Relaxed structures from a DFT study of Hf on Te's site in free-standing monolayer 2H-MoTe2

They can include metastable forms and reference structures, such as a clean host or a free molecule. Learned potentials proposed many of the starting structures, and made any amorphous part.

A slab (HfMo36Te71, charge -1, net moment 1 μB), relaxed in r2SCAN+rVV10:
108
Lattice="21.2375 0 0 -10.6187 18.3922 0 0 0 20" pbc="T T F"
Te -1.784 5.263 8.087
Te -8.715 17.279 8.082
Te 3.547 2.032 8.207
Te 17.612 2.014 8.154
Te 1.763 5.12 8.207
Te -3.547 8.243 8.246
Te -7.021 14.263 8.246
Te 8.781 17.32 8.16
Te 7.082 2.045 8.296
Te 10.61 2.049 8.34
Te 14.133 2.049 8.294
Te 8.834 5.106 8.319
Te 12.378 5.108 8.305
Te 15.944 5.119 8.319
Te 0.013 8.198 8.317
Te 3.543 8.176 8.296
Te 7.069 8.165 8.319
Te 10.608 8.17 8.334
Te 14.154 8.18 8.291
Te -5.292 11.249 8.305
Te 5.31 11.231 8.34
Te 8.843 11.234 8.305
Te 12.391 11.236 8.292
Te -1.749 11.268 8.28
Te 1.784 11.253 8.299
Te -3.503 14.308 8.28
Te 0.018 14.315 8.323
Te 3.543 14.303 8.31
Te 7.074 14.286 8.294
Te 10.636 14.318 8.319
Te -5.28 17.369 8.317
Te -1.751 17.375 8.299
Te 1.768 17.375 8.309
Te 5.282 17.357 8.305
Te 5.279 5.091 8.351
Te -0.084 1.994 8.452
Mo 19.213 3.307 9.891
Mo 10.715 18.051 9.889
Mo 3.477 0.009 10.026
Mo 17.709 0.017 10.033
Mo 1.842 3.107 10.014
Mo -0.023 6.068 10.026
Mo -3.468 6.223 10.033
Mo -8.731 15.343 10.034
Mo 7.118 0.018 10.096
Mo 14.146 0.015 10.099
Mo 5.278 2.988 10.086
Mo 15.944 3.013 10.062
Mo 8.819 3.071 10.118
Mo 12.398 3.079 10.112
Mo 3.456 6.142 10.086
Mo 7.079 6.132 10.118
Mo 10.613 6.111 10.114
Mo 14.14 6.147 10.087
Mo -5.302 9.196 10.083
Mo -1.8 9.236 10.072
Mo 1.804 9.22 10.095
Mo 5.299 9.169 10.118
Mo 8.828 9.203 10.114
Mo 12.403 9.206 10.098
Mo 10.624 12.241 10.087
Mo -7.075 12.267 10.084
Mo -3.505 12.281 10.088
Mo 0.013 12.255 10.1
Mo 3.529 12.272 10.114
Mo 7.096 12.267 10.112
Mo -5.288 15.28 10.072
Mo -1.768 15.34 10.101
Mo 1.792 15.34 10.111
Mo 5.318 15.312 10.099
Mo 8.813 15.372 10.063
Mo 0.003 18.377 10.114
Hf -0.302 1.866 11.388
Te 15.98 5.12 11.804
Te -0.009 8.146 11.813
Te 10.654 14.348 11.805
Te -5.336 17.376 11.814
Te 8.896 17.46 11.846
Te 3.437 2.004 11.878
Te 7.049 2.035 11.911
Te 10.616 2.048 11.893
Te 17.788 2.044 11.851
Te 14.185 2.056 11.895
Te 1.685 5.038 11.879
Te -1.766 5.116 11.86
Te 5.253 5.077 11.85
Te 8.836 5.106 11.918
Te 12.402 5.116 11.906
Te -3.531 8.197 11.883
Te 3.517 8.153 11.91
Te 7.07 8.166 11.918
Te 10.622 8.177 11.886
Te 14.17 8.178 11.889
Te -5.295 11.247 11.866
Te -1.76 11.246 11.893
Te 1.771 11.239 11.909
Te 5.312 11.237 11.893
Te 12.397 11.25 11.889
Te 8.862 11.251 11.907
Te -7.054 14.301 11.883
Te -3.528 14.309 11.894
Te 0.009 14.309 11.886
Te 3.555 14.314 11.909
Te 7.105 14.327 11.896
Te -8.836 17.369 11.863
Te -1.769 17.371 11.909
Te 1.783 17.379 11.909
Te 5.339 17.39 11.855

A slab (HfMo36Te71, charge -1, net moment 1 μB), relaxed in HSE06:
108
Lattice="21.0747 0 0 -10.5374 18.2512 0 0 0 20" pbc="T T F"
Te -1.779 5.218 8.094
Te -8.656 17.141 8.09
Te 3.527 2.012 8.2
Te 17.467 1.994 8.165
Te 1.75 5.087 8.2
Te -3.526 8.18 8.247
Te -6.97 14.148 8.248
Te 8.705 17.181 8.171
Te 7.029 2.023 8.293
Te 14.016 2.027 8.293
Te 8.763 5.065 8.317
Te 12.279 5.066 8.305
Te 15.821 5.077 8.339
Te 0.005 8.125 8.339
Te 3.51 8.117 8.293
Te 7.012 8.1 8.316
Te 10.523 8.105 8.344
Te 14.04 8.114 8.292
Te 8.771 11.145 8.306
Te 12.29 11.146 8.293
Te -5.256 11.16 8.322
Te -1.741 11.178 8.282
Te 1.763 11.164 8.299
Te -3.482 14.194 8.282
Te 0.01 14.2 8.335
Te 3.507 14.188 8.31
Te 7.01 14.171 8.294
Te 10.552 14.209 8.34
Te -5.25 17.233 8.34
Te -1.743 17.236 8.3
Te 1.746 17.236 8.309
Te 5.231 17.217 8.316
Te 10.522 2.029 8.351
Te 5.233 5.049 8.368
Te 5.263 11.142 8.351
Te -0.08 1.981 8.486
Mo 19.045 3.291 9.903
Mo 10.631 17.89 9.901
Mo 3.427 0.021 10.028
Mo 17.563 0.01 10.034
Mo 1.869 3.105 10.009
Mo -0.025 5.995 10.028
Mo -3.436 6.186 10.037
Mo -8.652 15.224 10.038
Mo 7.071 0.02 10.094
Mo 14.02 0.013 10.096
Mo 5.242 2.942 10.083
Mo 15.805 2.976 10.062
Mo 8.739 3.05 10.114
Mo 12.303 3.055 10.108
Mo 3.412 6.108 10.082
Mo 7.033 6.089 10.112
Mo 10.527 6.053 10.11
Mo 14.018 6.103 10.085
Mo 5.255 9.085 10.113
Mo 8.748 9.134 10.11
Mo 12.311 9.137 10.096
Mo 15.807 9.111 10.083
Mo -1.803 9.169 10.072
Mo 1.796 9.153 10.093
Mo 0.006 12.149 10.099
Mo 10.539 12.134 10.086
Mo -3.473 12.189 10.088
Mo 3.487 12.178 10.111
Mo 7.042 12.173 10.109
Mo 14.039 12.174 10.083
Mo -5.252 15.145 10.073
Mo -1.769 15.222 10.099
Mo 1.777 15.221 10.108
Mo 5.267 15.18 10.097
Mo 8.725 15.247 10.064
Mo -0.004 18.223 10.111
Hf -0.266 1.872 11.374
Te 17.627 2.021 11.848
Te 5.21 5.036 11.823
Te 15.852 5.078 11.786
Te -0.014 8.077 11.791
Te -5.26 11.157 11.849
Te 10.568 14.234 11.787
Te -5.303 17.241 11.792
Te 5.284 17.248 11.842
Te 8.809 17.31 11.843
Te 3.422 1.99 11.879
Te 6.997 2.014 11.907
Te 10.527 2.028 11.874
Te 14.063 2.033 11.892
Te 1.678 5.007 11.879
Te -1.762 5.082 11.867
Te 8.764 5.066 11.91
Te 12.301 5.074 11.899
Te -3.51 8.137 11.884
Te 3.487 8.093 11.906
Te 7.012 8.1 11.91
Te 10.535 8.111 11.868
Te 14.054 8.112 11.885
Te 5.265 11.145 11.874
Te -1.751 11.157 11.891
Te 1.751 11.151 11.904
Te 8.788 11.16 11.899
Te 12.295 11.159 11.885
Te -7 14.183 11.885
Te -3.505 14.196 11.892
Te 0.002 14.195 11.87
Te 3.518 14.198 11.902
Te 7.038 14.208 11.893
Te -8.768 17.225 11.869
Te -1.76 17.233 11.905
Te 1.761 17.24 11.903

A slab (HfMo36Te71, charge -2), relaxed in r2SCAN+rVV10:
108
Lattice="21.2375 0 0 -10.6187 18.3922 0 0 0 20" pbc="T T F"
Te 8.653 17.249 8.045
Te 3.659 2.043 8.204
Te 1.794 5.223 8.153
Te -8.747 17.378 8.248
Te 14.159 2.034 8.334
Te 17.699 2.016 8.251
Te -1.745 5.089 8.262
Te 8.872 5.112 8.35
Te -3.535 8.164 8.336
Te 3.544 8.231 8.289
Te 7.088 8.185 8.336
Te -1.785 11.242 8.34
Te 5.28 11.239 8.342
Te 8.845 11.246 8.329
Te 12.395 11.249 8.343
Te 1.741 11.253 8.323
Te 6.987 14.245 8.271
Te -7.076 14.303 8.325
Te 3.483 14.292 8.315
Te -5.251 17.362 8.325
Te 1.746 17.363 8.341
Te 10.638 2.046 8.385
Te 7.118 2.052 8.355
Te 5.312 5.131 8.358
Te 12.413 5.104 8.363
Te 15.97 5.077 8.391
Te -0.008 8.179 8.353
Te 10.636 8.176 8.374
Te 14.175 8.163 8.359
Te -5.309 11.23 8.373
Te -3.545 14.303 8.358
Te -0.024 14.304 8.36
Te 10.579 14.355 8.365
Te -1.758 17.371 8.353
Te 5.261 17.351 8.356
Te 0.094 1.924 8.511
Mo 10.411 17.949 9.896
Mo 2.028 3.262 9.959
Mo 14.109 0.008 10.136
Mo 3.647 0.075 10.084
Mo 5.31 3.046 10.114
Mo 15.959 2.97 10.125
Mo 19.411 3.063 10.061
Mo -3.449 6.129 10.124
Mo 0.037 6.066 10.073
Mo 3.485 6.217 10.079
Mo 7.111 6.153 10.131
Mo -1.794 9.207 10.134
Mo 1.794 9.223 10.113
Mo 5.297 9.194 10.124
Mo 8.841 9.216 10.136
Mo 12.416 9.212 10.15
Mo -0.018 12.248 10.14
Mo -7.087 12.276 10.145
Mo 3.494 12.27 10.127
Mo 7.059 12.259 10.12
Mo 10.609 12.257 10.118
Mo -5.32 15.331 10.138
Mo 1.758 15.325 10.141
Mo 5.263 15.255 10.107
Mo -8.802 15.386 10.093
Mo 8.655 15.362 10.063
Mo -3.515 18.387 10.146
Mo 7.142 18.365 10.051
Mo 8.862 3.085 10.159
Mo 12.429 3.066 10.161
Mo 10.635 6.117 10.156
Mo 14.17 6.128 10.156
Mo -5.292 9.168 10.154
Mo -3.531 12.262 10.151
Mo -1.782 15.335 10.152
Mo 0.003 18.372 10.159
Hf 0.33 1.716 11.391
Te 10.56 14.382 11.817
Te 5.329 17.358 11.842
Te -8.876 17.504 11.823
Te 10.636 2.044 11.938
Te 17.807 1.975 11.913
Te 3.496 2.067 11.917
Te 7.071 2.056 11.931
Te -1.675 5.013 11.909
Te 1.779 5.101 11.897
Te 5.276 5.138 11.859
Te 15.996 5.062 11.887
Te -3.512 8.142 11.945
Te 0.011 8.134 11.861
Te 3.529 8.191 11.925
Te 7.075 8.188 11.926
Te 10.624 8.188 11.922
Te -5.314 11.236 11.93
Te -1.774 11.228 11.945
Te 1.753 11.233 11.932
Te 5.286 11.241 11.906
Te 8.843 11.265 11.921
Te 12.375 11.27 11.934
Te -7.112 14.34 11.931
Te -3.559 14.311 11.938
Te -0.013 14.297 11.931
Te 3.514 14.295 11.936
Te 7.027 14.289 11.925
Te -5.307 17.385 11.926
Te 8.806 17.356 11.932
Te 14.195 2.023 11.953
Te 8.85 5.123 11.95
Te 12.414 5.106 11.955
Te 14.174 8.168 11.951
Te -1.771 17.371 11.955
Te 1.769 17.357 11.951

A slab (HfMo36Te71, charge -2, net moment 2 μB), relaxed in r2SCAN+rVV10:
108
Lattice="21.2375 0 0 -10.6187 18.3922 0 0 0 20" pbc="T T F"
Te -1.781 5.276 8.08
Te -8.712 17.278 8.081
Te 3.538 2.031 8.225
Te 17.615 2.009 8.156
Te 1.758 5.116 8.225
Te 8.776 17.313 8.153
Te 7.079 2.045 8.305
Te 10.609 2.046 8.35
Te 14.129 2.041 8.293
Te 8.835 5.105 8.329
Te 12.38 5.106 8.312
Te 15.951 5.109 8.33
Te -3.547 8.249 8.25
Te 0.011 8.204 8.324
Te 3.54 8.175 8.304
Te 7.069 8.164 8.329
Te 10.61 8.169 8.339
Te 14.156 8.177 8.298
Te -5.293 11.25 8.314
Te 5.306 11.23 8.349
Te 8.842 11.233 8.311
Te 12.39 11.235 8.298
Te -1.751 11.271 8.287
Te 1.779 11.254 8.309
Te -7.019 14.262 8.25
Te -3.504 14.307 8.287
Te 0.013 14.314 8.33
Te 3.535 14.299 8.316
Te 7.061 14.279 8.292
Te 10.63 14.324 8.329
Te 5.275 17.35 8.314
Te -5.28 17.367 8.326
Te -1.754 17.373 8.309
Te 1.762 17.37 8.316
Te 5.276 5.09 8.359
Te -0.094 1.989 8.455
Mo 19.211 3.325 9.883
Mo 10.71 18.037 9.883
Mo 3.474 0.001 10.031
Mo 17.713 0.005 10.031
Mo 1.823 3.097 10.028
Mo -0.032 6.077 10.031
Mo -3.46 6.229 10.034
Mo -8.724 15.347 10.034
Mo 7.116 0.017 10.103
Mo 14.137 0.014 10.103
Mo 5.277 2.988 10.094
Mo 15.934 2.992 10.061
Mo 8.819 3.069 10.125
Mo 12.403 3.076 10.117
Mo 3.457 6.143 10.093
Mo 7.077 6.129 10.123
Mo 10.617 6.113 10.12
Mo 14.143 6.144 10.09
Mo -5.302 9.195 10.088
Mo -1.801 9.243 10.077
Mo 1.803 9.221 10.102
Mo 5.297 9.169 10.124
Mo 8.833 9.203 10.119
Mo 12.403 9.204 10.103
Mo 10.622 12.241 10.089
Mo -7.077 12.269 10.088
Mo -3.505 12.282 10.094
Mo 0.007 12.256 10.108
Mo 3.524 12.272 10.12
Mo 7.095 12.267 10.116
Mo -5.286 15.277 10.077
Mo -1.771 15.337 10.108
Mo 1.785 15.336 10.117
Mo 5.31 15.3 10.102
Mo 8.787 15.367 10.061
Mo 0.001 18.374 10.121
Hf -0.342 1.845 11.379
Te 17.805 2.038 11.846
Te 15.988 5.108 11.795
Te -0.012 8.15 11.817
Te 10.647 14.356 11.794
Te -5.339 17.373 11.816
Te 5.337 17.385 11.848
Te 8.896 17.46 11.847
Te 3.431 2.003 11.881
Te 7.047 2.034 11.916
Te 10.617 2.046 11.896
Te 14.185 2.049 11.903
Te 1.68 5.039 11.88
Te -1.764 5.117 11.865
Te 5.25 5.075 11.854
Te 8.837 5.107 11.92
Te 12.407 5.115 11.908
Te -3.53 8.197 11.886
Te 3.515 8.153 11.915
Te 7.071 8.165 11.919
Te 10.624 8.177 11.891
Te 14.172 8.174 11.89
Te -5.298 11.247 11.868
Te -1.763 11.247 11.9
Te 1.767 11.24 11.914
Te 5.31 11.237 11.895
Te 8.863 11.252 11.908
Te 12.394 11.251 11.89
Te -7.056 14.302 11.887
Te -3.53 14.308 11.9
Te 0.004 14.308 11.892
Te 3.549 14.311 11.914
Te 7.096 14.323 11.902
Te -8.842 17.372 11.865
Te -1.772 17.369 11.914
Te 1.781 17.376 11.914

A slab (HfMo36Te71, charge -2, net moment 4 μB), relaxed in r2SCAN+rVV10:
108
Lattice="21.2375 0 0 -10.6187 18.3922 0 0 0 20" pbc="T T F"
Te -8.656 17.19 8.023
Te 1.755 5.288 8.142
Te -1.759 5.225 8.181
Te 8.738 17.324 8.205
Te 3.506 1.996 8.267
Te 17.75 2.036 8.347
Te -3.542 8.197 8.331
Te -0.002 8.245 8.336
Te 3.548 8.244 8.307
Te -5.285 11.211 8.35
Te 8.835 11.22 8.342
Te 12.397 11.197 8.335
Te -1.765 11.267 8.331
Te 1.762 11.283 8.325
Te 5.299 11.25 8.344
Te -7.01 14.212 8.295
Te -3.51 14.29 8.332
Te 3.51 14.308 8.345
Te 7.04 14.284 8.309
Te 10.626 14.282 8.319
Te -5.258 17.334 8.33
Te 5.197 17.331 8.251
Te 7.049 2.047 8.36
Te 10.604 2.048 8.394
Te 14.174 2.044 8.38
Te 5.259 5.086 8.379
Te 8.832 5.09 8.375
Te 12.395 5.086 8.385
Te 15.962 5.098 8.373
Te 10.613 8.143 8.374
Te 14.164 8.145 8.362
Te 7.068 8.157 8.353
Te -0.007 14.323 8.354
Te -1.771 17.377 8.362
Te 1.738 17.385 8.368
Te 0.015 1.925 8.531
Mo 10.818 17.881 9.851
Mo 1.851 3.34 9.961
Mo -8.75 15.299 10.049
Mo -7.143 18.258 10.042
Mo 7.078 0.006 10.148
Mo 5.229 2.992 10.129
Mo 15.969 3.052 10.146
Mo -1.753 3.327 10.059
Mo -3.476 6.165 10.118
Mo -0.004 6.153 10.066
Mo 3.461 6.216 10.089
Mo -5.301 9.181 10.147
Mo -1.789 9.243 10.126
Mo 5.304 9.209 10.137
Mo 8.833 9.184 10.146
Mo 1.793 9.258 10.117
Mo 10.627 12.229 10.111
Mo 14.173 12.217 10.129
Mo -3.521 12.265 10.14
Mo -0.003 12.276 10.14
Mo 3.523 12.27 10.137
Mo 7.065 12.268 10.13
Mo -5.286 15.278 10.115
Mo 5.283 15.339 10.119
Mo 8.805 15.322 10.063
Mo 6.9 18.28 10.07
Mo 12.394 3.049 10.179
Mo 8.81 3.058 10.176
Mo 7.058 6.122 10.151
Mo 10.61 6.103 10.17
Mo 14.175 6.118 10.164
Mo 12.394 9.175 10.15
Mo -1.778 15.328 10.151
Mo 1.754 15.335 10.151
Mo -0.023 18.389 10.172
Mo 3.535 18.367 10.151
Hf 0.17 1.712 11.403
Te 3.29 1.974 11.846
Te 17.893 1.996 11.843
Te 10.632 14.328 11.829
Te 8.894 17.477 11.782
Te 14.21 2.031 11.946
Te 5.214 5.09 11.874
Te 15.996 5.099 11.922
Te 1.72 5.16 11.909
Te -3.519 8.179 11.932
Te 0.008 8.197 11.869
Te 3.525 8.205 11.925
Te 7.057 8.168 11.939
Te 10.61 8.165 11.94
Te 14.169 8.161 11.949
Te -5.296 11.226 11.93
Te 8.847 11.249 11.918
Te 12.385 11.231 11.927
Te -1.764 11.252 11.942
Te 1.765 11.262 11.939
Te 5.305 11.254 11.927
Te -7.066 14.269 11.906
Te -3.543 14.298 11.94
Te -0.008 14.311 11.942
Te 3.538 14.309 11.928
Te 7.087 14.334 11.904
Te -8.832 17.306 11.922
Te -5.349 17.352 11.88
Te 6.998 2.037 11.952
Te 10.601 2.042 11.963
Te 8.813 5.102 11.96
Te 12.402 5.096 11.961
Te -1.7 5.158 11.972
Te 5.273 17.338 11.977
Te -1.797 17.368 11.956
Te 1.759 17.373 11.952

A slab (HfMo36Te71, charge -2), relaxed in HSE06:
108
Lattice="21.0747 0 0 -10.5374 18.2512 0 0 0 20" pbc="T T F"
Te 8.565 17.115 8.035
Te 3.643 2.043 8.234
Te 17.539 2.003 8.24
Te 1.788 5.133 8.204
Te 14.042 2.018 8.343
Te -1.736 5.058 8.259
Te -3.505 8.108 8.339
Te 3.518 8.149 8.308
Te 7.039 8.125 8.346
Te -1.764 11.15 8.349
Te 1.73 11.154 8.336
Te 8.783 11.17 8.335
Te 12.305 11.177 8.348
Te 6.915 14.129 8.269
Te -7.001 14.194 8.322
Te 3.451 14.174 8.325
Te -5.183 17.232 8.349
Te -8.624 17.26 8.263
Te 7.077 2.037 8.373
Te 10.564 2.03 8.41
Te 15.845 5.04 8.419
Te 5.282 5.097 8.386
Te 8.81 5.077 8.363
Te 12.318 5.071 8.37
Te -0.001 8.094 8.386
Te 10.556 8.124 8.396
Te 14.066 8.108 8.364
Te -5.262 11.147 8.393
Te 5.24 11.147 8.375
Te -3.504 14.192 8.371
Te -0.016 14.187 8.386
Te 10.486 14.283 8.416
Te -1.728 17.235 8.366
Te 1.737 17.227 8.354
Te 5.223 17.216 8.399
Te 0.058 1.859 8.558
Mo 10.339 17.695 9.877
Mo 2.002 3.178 10.012
Mo 13.986 0.019 10.148
Mo 17.649 0.007 10.057
Mo 3.66 0.104 10.098
Mo 15.829 2.927 10.131
Mo 5.292 3.027 10.131
Mo 19.192 3.059 10.055
Mo 0.031 5.982 10.09
Mo -3.409 6.099 10.127
Mo 7.073 6.119 10.143
Mo 3.461 6.159 10.1
Mo -1.788 9.136 10.14
Mo 1.793 9.145 10.126
Mo 5.26 9.101 10.134
Mo 8.765 9.161 10.142
Mo -0.012 12.136 10.15
Mo -7.033 12.195 10.148
Mo 3.453 12.176 10.138
Mo 7.02 12.177 10.127
Mo 10.532 12.158 10.122
Mo 5.215 15.108 10.118
Mo -5.265 15.202 10.146
Mo -8.681 15.278 10.096
Mo 8.519 15.263 10.072
Mo 8.799 3.07 10.169
Mo 12.346 3.055 10.169
Mo 10.559 6.069 10.162
Mo 14.048 6.094 10.16
Mo -5.249 9.09 10.157
Mo 12.334 9.158 10.153
Mo -3.488 12.17 10.157
Mo -1.764 15.219 10.163
Mo 1.757 15.209 10.153
Mo -3.457 18.248 10.159
Mo 0.013 18.221 10.17
Hf 0.215 1.637 11.382
Te 10.475 14.302 11.779
Te 5.298 17.225 11.821
Te -8.768 17.377 11.818
Te 7.037 2.04 11.94
Te 10.564 2.031 11.933
Te 17.654 1.964 11.927
Te 3.512 2.054 11.941
Te -1.682 4.979 11.915
Te 1.77 5.042 11.912
Te 15.87 5.028 11.867
Te 5.253 5.105 11.865
Te -3.486 8.084 11.949
Te 0.011 8.056 11.851
Te 3.506 8.119 11.935
Te 7.03 8.132 11.935
Te 10.548 8.138 11.91
Te 1.741 11.136 11.941
Te -5.27 11.152 11.917
Te 5.25 11.15 11.893
Te 8.785 11.189 11.926
Te 12.285 11.196 11.935
Te -7.041 14.23 11.943
Te -3.52 14.197 11.942
Te -0.006 14.179 11.926
Te 3.482 14.177 11.948
Te 6.958 14.173 11.947
Te -5.24 17.248 11.926
Te 8.744 17.232 11.943
Te 14.082 2.01 11.963
Te 8.793 5.091 11.956
Te 12.321 5.077 11.96
Te 14.065 8.113 11.951
Te -1.757 11.136 11.95
Te -1.741 17.234 11.965
Te 1.761 17.221 11.962

A slab (HfMo36Te71, charge -2, net moment 2 μB), relaxed in HSE06:
108
Lattice="21.0747 0 0 -10.5374 18.2512 0 0 0 20" pbc="T T F"
Te -1.766 5.24 8.084
Te -8.644 17.146 8.086
Te 3.514 2.018 8.226
Te 17.478 1.985 8.156
Te 1.747 5.079 8.226
Te -3.521 8.192 8.248
Te -6.962 14.149 8.248
Te 8.701 17.18 8.152
Te 7.025 2.024 8.304
Te 14.009 2.014 8.284
Te 8.765 5.064 8.325
Te 12.286 5.063 8.309
Te 0.006 8.137 8.346
Te 3.509 8.114 8.303
Te 7.012 8.1 8.325
Te 14.046 8.113 8.294
Te 8.772 11.147 8.308
Te 12.294 11.148 8.293
Te -5.255 11.162 8.333
Te -1.742 11.185 8.288
Te 1.758 11.164 8.309
Te -3.48 14.194 8.288
Te 0.003 14.199 8.346
Te 3.492 14.182 8.313
Te 6.991 14.164 8.282
Te -5.247 17.231 8.348
Te -1.748 17.235 8.31
Te 1.734 17.227 8.313
Te 5.223 17.21 8.338
Te 10.523 2.025 8.364
Te 5.234 5.049 8.376
Te 15.838 5.065 8.355
Te 10.528 8.105 8.353
Te 5.259 11.142 8.363
Te 10.548 14.223 8.355
Te -0.094 1.973 8.486
Mo 19.042 3.316 9.885
Mo 10.627 17.873 9.885
Mo 3.434 0.011 10.035
Mo 17.585 0.006 10.035
Mo 1.838 3.09 10.034
Mo -0.029 6.016 10.034
Mo -3.413 6.206 10.037
Mo -8.627 15.235 10.037
Mo 7.069 0.02 10.104
Mo 13.994 0.009 10.102
Mo 5.243 2.95 10.093
Mo 15.791 2.941 10.055
Mo 8.738 3.051 10.122
Mo 12.313 3.053 10.112
Mo 10.532 6.049 10.114
Mo 3.42 6.108 10.092
Mo 7.035 6.089 10.12
Mo 14.021 6.105 10.085
Mo 5.255 9.083 10.121
Mo 8.749 9.136 10.114
Mo 12.321 9.14 10.098
Mo 15.81 9.109 10.087
Mo -1.804 9.184 10.079
Mo 1.795 9.156 10.103
Mo 0.001 12.148 10.109
Mo 10.541 12.129 10.085
Mo -3.469 12.194 10.096
Mo 3.477 12.18 10.119
Mo 7.044 12.177 10.111
Mo 14.036 12.18 10.087
Mo -5.245 15.14 10.08
Mo -1.774 15.221 10.11
Mo 1.768 15.216 10.117
Mo 5.249 15.155 10.101
Mo 8.685 15.244 10.054
Mo -0.007 18.214 10.12
Hf -0.365 1.817 11.375
Te 5.211 5.037 11.835
Te 15.869 5.061 11.764
Te -0.017 8.086 11.8
Te -5.262 11.158 11.849
Te 10.56 14.252 11.763
Te -5.303 17.237 11.8
Te 5.282 17.243 11.825
Te 3.414 1.991 11.885
Te 6.995 2.016 11.915
Te 10.533 2.028 11.875
Te 14.065 2.025 11.904
Te 17.671 2.014 11.858
Te 1.675 5.008 11.883
Te -1.753 5.082 11.867
Te 8.769 5.066 11.915
Te 12.311 5.072 11.901
Te -3.506 8.141 11.892
Te 3.487 8.093 11.914
Te 7.016 8.102 11.915
Te 10.541 8.113 11.867
Te 14.06 8.107 11.888
Te 1.748 11.15 11.913
Te 5.266 11.149 11.874
Te -1.754 11.161 11.903
Te 8.792 11.165 11.9
Te 12.295 11.163 11.888
Te -6.998 14.187 11.892
Te -3.506 14.195 11.903
Te -0.004 14.194 11.879
Te 3.508 14.194 11.915
Te 7.028 14.206 11.903
Te -8.774 17.235 11.867
Te -1.765 17.233 11.914
Te 1.753 17.234 11.916
Te 8.821 17.328 11.86

A slab (HfMo36Te71, charge -2), relaxed in HSE06:
108
Lattice="21.0747 0 0 -10.5374 18.2512 0 0 0 20" pbc="T T F"
Te -1.753 5.304 8.044
Te 17.491 1.907 8.241
Te 1.755 5.099 8.234
Te 8.729 17.144 8.234
Te -8.706 17.164 8.178
Te 3.507 2.012 8.251
Te 7.025 2.021 8.334
Te 14.028 1.999 8.321
Te 12.308 5.049 8.345
Te 3.513 8.122 8.338
Te 14.06 8.105 8.331
Te -3.514 8.23 8.267
Te 12.298 11.139 8.341
Te -1.743 11.209 8.321
Te 1.758 11.169 8.347
Te -6.985 14.163 8.301
Te -3.495 14.209 8.33
Te -1.753 17.238 8.344
Te 5.205 17.162 8.332
Te 10.528 2.022 8.388
Te 5.232 5.05 8.412
Te 8.774 5.058 8.359
Te 15.894 5.072 8.404
Te 7.019 8.093 8.364
Te 10.54 8.093 8.391
Te 0.007 8.155 8.392
Te 5.262 11.131 8.404
Te 8.776 11.132 8.358
Te -5.258 11.175 8.372
Te 0 14.205 8.379
Te 3.494 14.167 8.359
Te 7.006 14.152 8.357
Te 10.552 14.187 8.386
Te -5.269 17.24 8.381
Te 1.74 17.223 8.36
Te -0.146 2.046 8.544
Mo 18.977 3.46 9.878
Mo 1.849 3.135 10.048
Mo 10.587 17.961 9.991
Mo 3.424 0.02 10.081
Mo 7.058 0.019 10.136
Mo 5.239 2.945 10.121
Mo 15.804 2.932 10.091
Mo 12.316 3.033 10.144
Mo -0.026 6.002 10.054
Mo 10.546 6.036 10.149
Mo 3.41 6.117 10.125
Mo 14.043 6.098 10.118
Mo -3.347 6.272 10.067
Mo -5.257 9.119 10.124
Mo 12.331 9.127 10.139
Mo -1.813 9.213 10.114
Mo 1.806 9.166 10.141
Mo 10.545 12.118 10.138
Mo -3.473 12.207 10.134
Mo 0.001 12.16 10.147
Mo 14.036 12.183 10.131
Mo -8.674 15.219 10.092
Mo -5.263 15.16 10.122
Mo -1.776 15.228 10.145
Mo 5.24 15.158 10.149
Mo 8.74 15.209 10.122
Mo 6.991 18.112 10.082
Mo 3.492 18.232 10.138
Mo 8.743 3.042 10.152
Mo 7.04 6.082 10.154
Mo 5.26 9.075 10.162
Mo 8.759 9.119 10.157
Mo 7.042 12.149 10.162
Mo 3.48 12.165 10.163
Mo 1.764 15.207 10.156
Mo -0.011 18.222 10.152
Hf -0.402 2.02 11.387
Te 17.672 1.962 11.82
Te 15.919 5.071 11.779
Te -0.021 8.088 11.818
Te -5.311 17.25 11.846
Te 3.41 2.004 11.91
Te 6.994 2.016 11.944
Te 10.536 2.026 11.913
Te 14.081 2.014 11.933
Te 1.666 5.018 11.921
Te 5.208 5.035 11.861
Te -1.739 5.098 11.932
Te 8.778 5.056 11.946
Te 12.333 5.056 11.93
Te 10.555 8.093 11.906
Te 14.076 8.094 11.923
Te -3.496 8.172 11.942
Te 5.262 11.132 11.925
Te 8.794 11.141 11.948
Te 12.306 11.145 11.932
Te -5.26 11.165 11.89
Te -1.755 11.18 11.943
Te -7.009 14.192 11.932
Te -3.515 14.209 11.938
Te -0.01 14.201 11.921
Te 7.029 14.187 11.938
Te 10.571 14.21 11.851
Te -8.789 17.233 11.912
Te -1.768 17.24 11.947
Te 1.754 17.234 11.941
Te 5.253 17.204 11.921
Te 8.807 17.265 11.908
Te 3.487 8.092 11.955
Te 7.021 8.087 11.955
Te 1.742 11.151 11.956
Te 3.501 14.18 11.956
